Relaxed crystal structures

ZnBe2N2 (Cmc21), relaxed in r2SCAN:
{"group": "Cmc2_1", "cell": {"a": 9.905, "b": 5.026, "c": 4.768}, "sites": [["N", "8b", 0.1824, 0.1677, 0], ["Zn", "4a", 0, 0.1939, 0.0164], ["Be", "8b", 0.2284, 0.1069, 0.6719]]}

SnGe2N2 (Cmc21), relaxed in r2SCAN:
{"group": "Cmc2_1", "cell": {"a": 12.744, "b": 5.62, "c": 4.997}, "sites": [["Ge", "8b", 0.185, 0.1659, 0], ["Sn", "4a", 0, 0.3691, 0.082], ["N", "8b", 0.2108, 0.1346, 0.6375]]}

GeSi2N2 (Cmc21), relaxed in r2SCAN:
{"group": "Cmc2_1", "cell": {"a": 11.494, "b": 5.296, "c": 4.687}, "sites": [["Si", "8b", 0.184, 0.1688, 0], ["Ge", "4a", 0, 0.3751, 0.0678], ["N", "8b", 0.2104, 0.1288, 0.6405]]}

Be2GeN2 (Cmc21), relaxed in r2SCAN:
{"group": "Cmc2_1", "cell": {"a": 9.282, "b": 4.927, "c": 4.635}, "sites": [["N", "8b", 0.1718, 0.1727, 0], ["Ge", "4a", 0, 0.3665, 0.0296], ["Be", "8b", 0.2113, 0.1133, 0.6619]]}
